Relaxed crystal structures

Ba2CrO4 (P21/c), relaxed in r2SCAN+U:
{"group": "P2_1/c", "cell": {"a": 5.972, "b": 7.636, "c": 11.801, "beta": 117.61}, "sites": [["Ba", "4e", 0.0358, 0.0023, 0.3035], ["Ba", "4e", 0.3156, 0.1533, 0.0742], ["Cr", "4e", 0.3367, 0.7184, 0.0803], ["O", "4e", 0.1477, 0.678, 0.6404], ["O", "4e", 0.2198, 0.6847, 0.4246], ["O", "4e", 0.2992, 0.0089, 0.5758], ["O", "4e", 0.3451, 0.217, 0.8346]]}
